Relaxed surfaces of PBH4 (Pmmn)

Miller indices refer to the conventional cell with roughly a = 8.2 Å, b = 3.2 Å, c = 4.7 Å. A slab's termination, or an adsorbate's site, needn't be the most stable one. Unless it was free, the lattice is the bulk crystal's, which may come from another functional.

A (100) slab (4 B, 16 H and 4 P atoms), relaxed in r2SCAN+rVV10:
24
Lattice="3.2375 0 0 0 4.6357 0 0 0 27.8214" pbc="T T F"
H 1.619 0.164 6.805
H 0 2.783 6.868
P 1.619 1.071 7.882
B 0 2.121 7.877
H 1.619 0.153 8.949
H 0 2.797 8.875
H 0 4.479 10.842
H 1.619 1.844 10.909
B 1.619 2.514 11.912
P 0 3.564 11.913
H 1.619 1.844 12.915
H 0 4.479 12.983
H 1.619 0.157 14.838
H 0 2.792 14.906
P 1.619 1.072 15.909
B 0 2.121 15.909
H 0 2.791 16.912
H 1.619 0.157 16.98
H 1.619 1.838 18.946
H 0 4.483 18.872
B 1.619 2.515 19.945
P 0 3.564 19.94
H 1.619 1.853 20.954
H 0 4.471 21.016

A (001) slab (6 B, 24 H and 6 P atoms), relaxed in r2SCAN+rVV10:
36
Lattice="3.2375 0 0 0 8.0261 0 0 0 27.2349" pbc="T T F"
H 1.619 2.936 6.845
H 1.619 5.09 6.845
P 1.619 4.013 7.756
H 1.619 1.001 8.438
H 1.619 7.025 8.438
B 0 4.013 8.802
B 1.619 0 9.111
H 0 3.01 9.468
H 0 5.016 9.468
P 0 0 10.16
H 0 1.069 11.078
H 0 6.957 11.078
H 1.619 2.942 11.483
H 1.619 5.085 11.483
P 1.619 4.013 12.397
H 1.619 1.003 13.118
H 1.619 7.023 13.118
B 0 4.013 13.446
B 1.619 0 13.789
H 0 3.01 14.117
H 0 5.016 14.117
P 0 0 14.837
H 0 1.071 15.752
H 0 6.955 15.752
H 1.619 2.944 16.157
H 1.619 5.082 16.157
P 1.619 4.013 17.074
H 1.619 1.003 17.767
H 1.619 7.023 17.767
B 0 4.013 18.124
B 1.619 0 18.433
H 0 3.012 18.797
H 0 5.014 18.797
P 0 0 19.479
H 0 1.077 20.39
H 0 6.949 20.39

A (101) slab (6 B, 24 H and 6 P atoms), relaxed in r2SCAN+rVV10:
36
Lattice="3.2375 0 0 0 9.2686 0 0 0 25.499" pbc="T T F"
H 1.619 4.281 6.842
H 1.619 9.199 7.259
H 1.619 2.469 7.701
B 1.619 3.662 7.878
H 1.619 7.298 8.268
P 1.619 8.678 8.568
P 0 4.123 8.819
H 0 5.494 9.148
B 0 9.167 9.496
H 0 1.098 9.61
H 0 3.6 10.128
H 0 8.594 10.557
H 1.619 6.468 10.867
H 1.619 2.16 11.319
H 1.619 4.718 11.85
B 1.619 5.921 11.942
H 1.619 0.297 12.376
P 1.619 1.681 12.643
P 0 6.437 12.856
H 0 7.82 13.123
B 0 2.196 13.557
H 0 3.399 13.649
H 0 5.957 14.18
H 0 1.65 14.632
H 1.619 8.792 14.942
H 1.619 4.518 15.371
H 1.619 7.02 15.889
B 1.619 8.219 16.003
H 1.619 2.623 16.351
P 1.619 3.994 16.68
P 0 8.708 16.931
H 0 0.82 17.231
B 0 4.456 17.621
H 0 5.649 17.798
H 0 8.187 18.24
H 0 3.837 18.657
